Ra4BiP3H4 (R3m)

Ra4BiP3H4 was modelled from RaAsH (R3m; itself a constructed crystal) by replacing 75% of the As by P in an ordered pattern, then replacing As by Bi.

The geometry is from r2SCAN (our DFT code, 540 eV cutoff) under symmetry constraints. Single-point runs followed with the hybrid HSE06 (VASP) and AM05+SOC (VASP). Values from PBEsol (our DFT code) follow a separate relaxation.

Computing times, on virtual CPUs of a shared AMD EPYC server
Method | k-points | One run
r2SCAN (our DFT code) | 4×4×4 | 83 s on 1 CPU
PBEsol (our DFT code) | 4×4×4 | 54 s on 1 CPU
AM05+SOC (VASP) | 4×4×4 | not given
r2SCAN+rVV10 (VASP) | 4×4×4 | not given
rMS-RPBEl (VASP) | 4×4×4 | not given
DD-PBE0 (our DFT code) | 2×2×2 | 73 s on 1 CPU
HSE06 (VASP) | 3×3×3 | not given
One run is the wall time to compute the 12-atom cell from scratch, at fixed geometry with those k-points, plus any analysis of its bands, orbitals and charges, which differs between methods. One run of DD-PBE0 (our DFT code) leaves out the run for its permittivity. Semilocal runs correct the energies, forces and stresses of HSE06 (VASP) for a coarse k-mesh, and a single run's time leaves them out.

The formation energy's elemental references include orthorhombic P. The HSE06 k-mesh is coarse, which can put its gap about 0.05 eV off.

data_Ra4BiP3H4
_symmetry_space_group_name_H-M 'R3m'
_symmetry_Int_Tables_number 160
_cell_length_a 10.425
_cell_length_b 10.425
_cell_length_c 11.201
_cell_angle_alpha 90
_cell_angle_beta 90
_cell_angle_gamma 120
loop_
_atom_site_label
_atom_site_fract_x
_atom_site_fract_y
_atom_site_fract_z
H1 0.3304 0.1652 0.3054
H2 0 0 0.6608
P1 0.3316 0.1658 0.1766
Bi1 0 0 0.4973
Ra1 0.5028 0.0056 0.0037
Ra2 0 0 0.0052

At 0 K, r2SCAN finds no imaginary vibration at the zone centre.

Property | r2SCAN | HSE06 | PBEsol | AM05+SOC
Band gap (eV) | 0.91 | 1.27 | 0.46 | 0.31
Formation energy (eV/atom) | −0.721 | n/a | −0.573 | n/a
Volume per atom (Å³) | 29.29 | n/a | 27.70 | n/a
Bulk modulus (GPa) | n/a | n/a | 29 | n/a
Harmonic-mean electron mass (m_e) | 0.493 | 0.480 | 0.516 | 0.872
Harmonic-mean hole mass (m_e) | 0.29 | 0.28 | 0.22 | 0.18

In r2SCAN the gap is direct; the valence edge is mainly Bi p and P p; the conduction edge is mainly Ra d and Bi p.